Relaxed structures from a DFT study of BH3 adsorbed on Ir(211)

They can include metastable forms and reference structures, such as a clean host or a free molecule. Learned potentials proposed many of the starting structures, and made any amorphous part.

A slab (BH3Ir72), relaxed in rev-vdW-DF2 with the first 36 atoms held:
76
Lattice="10.5678 0 0 -2.1136 10.3543 0 0 0 22.5" pbc="T T F"
Ir 9.511 0.863 6
Ir 7.397 2.589 6
Ir 5.284 4.314 6
Ir 3.17 6.04 6
Ir 1.057 7.766 6
Ir -1.057 9.492 6
Ir 3.523 0 6.788
Ir 1.409 1.726 6.788
Ir -0.705 3.451 6.788
Ir 7.75 5.177 6.788
Ir 5.636 6.903 6.788
Ir 3.523 8.629 6.788
Ir 5.988 0.863 7.575
Ir 3.875 2.589 7.575
Ir 1.761 4.314 7.575
Ir -0.352 6.04 7.575
Ir 8.102 7.766 7.575
Ir 5.988 9.492 7.575
Ir 0 0 8.363
Ir 8.454 1.726 8.363
Ir 6.341 3.451 8.363
Ir 4.227 5.177 8.363
Ir 2.114 6.903 8.363
Ir 0 8.629 8.363
Ir 2.466 0.863 9.151
Ir 0.352 2.589 9.151
Ir 8.806 4.314 9.151
Ir 6.693 6.04 9.151
Ir 4.579 7.766 9.151
Ir 2.466 9.492 9.151
Ir 7.045 0 9.938
Ir 4.932 1.726 9.938
Ir 2.818 3.451 9.938
Ir 0.705 5.177 9.938
Ir -1.409 6.903 9.938
Ir 7.045 8.629 9.938
Ir 9.498 0.847 10.72
Ir 7.382 2.57 10.719
Ir 5.267 4.297 10.72
Ir 3.154 6.02 10.73
Ir 1.043 7.746 10.72
Ir -1.072 9.473 10.72
Ir 1.394 1.711 11.465
Ir 9.852 3.434 11.465
Ir 7.733 5.152 11.455
Ir 5.618 6.881 11.454
Ir 3.505 8.607 11.454
Ir 1.388 10.333 11.455
Ir 5.986 0.877 12.267
Ir 3.864 2.6 12.256
Ir 1.771 4.326 12.281
Ir -0.339 6.032 12.256
Ir 8.116 7.766 12.267
Ir 5.995 9.5 12.257
Ir 6.339 3.459 13.14
Ir 4.219 5.178 13.149
Ir 2.116 6.896 13.149
Ir 0.008 8.629 13.14
Ir 0.004 0.005 13.151
Ir 8.458 1.731 13.151
Ir 2.468 0.823 13.77
Ir 0.314 2.541 13.838
Ir 8.766 4.309 13.77
Ir 6.681 6.03 13.776
Ir 4.573 7.758 13.777
Ir 2.459 9.478 13.776
Ir 4.887 1.645 14.501
Ir 9.089 6.843 14.501
Ir 6.984 8.556 14.502
Ir 4.872 10.28 14.502
Ir 2.826 3.358 14.59
Ir 0.611 5.166 14.59
B 1.048 3.442 15.71
H 3.352 3.511 16.101
H 0.656 5.71 16.102
H 0.728 3.053 16.797

A slab (BH3Ir72), relaxed in rev-vdW-DF2 with the first 36 atoms held:
76
Lattice="10.5678 0 0 -2.1136 10.3543 0 0 0 22.5" pbc="T T F"
Ir 9.511 0.863 6
Ir 7.397 2.589 6
Ir 5.284 4.314 6
Ir 3.17 6.04 6
Ir 1.057 7.766 6
Ir -1.057 9.492 6
Ir 3.523 0 6.788
Ir 1.409 1.726 6.788
Ir -0.705 3.451 6.788
Ir 7.75 5.177 6.788
Ir 5.636 6.903 6.788
Ir 3.523 8.629 6.788
Ir 5.988 0.863 7.575
Ir 3.875 2.589 7.575
Ir 1.761 4.314 7.575
Ir -0.352 6.04 7.575
Ir 8.102 7.766 7.575
Ir 5.988 9.492 7.575
Ir 0 0 8.363
Ir 8.454 1.726 8.363
Ir 6.341 3.451 8.363
Ir 4.227 5.177 8.363
Ir 2.114 6.903 8.363
Ir 0 8.629 8.363
Ir 2.466 0.863 9.151
Ir 0.352 2.589 9.151
Ir 8.806 4.314 9.151
Ir 6.693 6.04 9.151
Ir 4.579 7.766 9.151
Ir 2.466 9.492 9.151
Ir 7.045 0 9.938
Ir 4.932 1.726 9.938
Ir 2.818 3.451 9.938
Ir 0.705 5.177 9.938
Ir -1.409 6.903 9.938
Ir 7.045 8.629 9.938
Ir 9.498 0.846 10.714
Ir 7.386 2.573 10.716
Ir 5.271 4.3 10.716
Ir 3.156 6.023 10.714
Ir 1.042 7.747 10.724
Ir -1.072 9.473 10.724
Ir 1.388 1.701 11.45
Ir 3.502 8.603 11.45
Ir 1.391 10.333 11.445
Ir 9.84 3.429 11.466
Ir 7.724 5.146 11.487
Ir 5.619 6.875 11.466
Ir 1.761 4.321 12.249
Ir 5.994 9.492 12.249
Ir 5.989 0.868 12.252
Ir 3.879 2.591 12.253
Ir -0.355 6.045 12.267
Ir 8.107 7.764 12.267
Ir 8.456 1.718 13.132
Ir 6.316 3.421 13.099
Ir 4.219 5.177 13.132
Ir 0.008 8.638 13.137
Ir 0.006 0.001 13.154
Ir 2.114 6.91 13.154
Ir 2.455 0.852 13.771
Ir 0.344 2.571 13.772
Ir 4.563 7.754 13.772
Ir 2.457 9.479 13.771
Ir 8.815 4.268 13.858
Ir 6.646 6.04 13.859
Ir 4.865 1.644 14.502
Ir 2.766 3.379 14.499
Ir 0.73 5.097 14.504
Ir 9.137 6.876 14.522
Ir 6.962 8.639 14.504
Ir 4.871 10.289 14.499
B 7.921 5.387 15.512
H 8.295 4.16 15.694
H 6.641 5.509 15.688
H 8.618 6.242 16.215

A slab (BH3Ir72), relaxed in rev-vdW-DF2 with the first 36 atoms held:
76
Lattice="10.5678 0 0 -2.1136 10.3543 0 0 0 22.5" pbc="T T F"
Ir 9.511 0.863 6
Ir 7.397 2.589 6
Ir 5.284 4.314 6
Ir 3.17 6.04 6
Ir 1.057 7.766 6
Ir -1.057 9.492 6
Ir 3.523 0 6.788
Ir 1.409 1.726 6.788
Ir -0.705 3.451 6.788
Ir 7.75 5.177 6.788
Ir 5.636 6.903 6.788
Ir 3.523 8.629 6.788
Ir 5.988 0.863 7.575
Ir 3.875 2.589 7.575
Ir 1.761 4.314 7.575
Ir -0.352 6.04 7.575
Ir 8.102 7.766 7.575
Ir 5.988 9.492 7.575
Ir 0 0 8.363
Ir 8.454 1.726 8.363
Ir 6.341 3.451 8.363
Ir 4.227 5.177 8.363
Ir 2.114 6.903 8.363
Ir 0 8.629 8.363
Ir 2.466 0.863 9.151
Ir 0.352 2.589 9.151
Ir 8.806 4.314 9.151
Ir 6.693 6.04 9.151
Ir 4.579 7.766 9.151
Ir 2.466 9.492 9.151
Ir 7.045 0 9.938
Ir 4.932 1.726 9.938
Ir 2.818 3.451 9.938
Ir 0.705 5.177 9.938
Ir -1.409 6.903 9.938
Ir 7.045 8.629 9.938
Ir 9.497 0.846 10.716
Ir 7.378 2.576 10.698
Ir 5.266 4.296 10.719
Ir 3.15 6.015 10.719
Ir 1.043 7.744 10.719
Ir -1.065 9.47 10.698
Ir 1.383 1.691 11.464
Ir 9.835 3.418 11.464
Ir 7.73 5.159 11.454
Ir 5.614 6.877 11.464
Ir 3.502 8.601 11.464
Ir 1.396 10.331 11.454
Ir 5.987 9.489 12.239
Ir 6.005 0.866 12.262
Ir 3.893 2.59 12.265
Ir 1.761 4.313 12.262
Ir -0.353 6.057 12.264
Ir 8.103 7.782 12.262
Ir 6.358 3.445 13.126
Ir 4.231 5.18 13.147
Ir 2.116 6.906 13.146
Ir -0.009 8.643 13.126
Ir 0.011 0.019 13.189
Ir 8.472 1.739 13.19
Ir 2.477 0.851 13.782
Ir 0.371 2.61 13.793
Ir 8.794 4.322 13.782
Ir 6.672 5.998 13.771
Ir 4.569 7.752 13.782
Ir 2.43 9.462 13.771
Ir 4.882 1.641 14.52
Ir 2.781 3.389 14.504
Ir 0.652 5.127 14.504
Ir 9.088 6.836 14.519
Ir 6.99 8.593 14.53
Ir 4.909 10.292 14.529
B 9.189 0.467 14.871
H 6.233 1.157 15.603
H 8.344 8.063 15.603
H 9.563 0.925 15.927
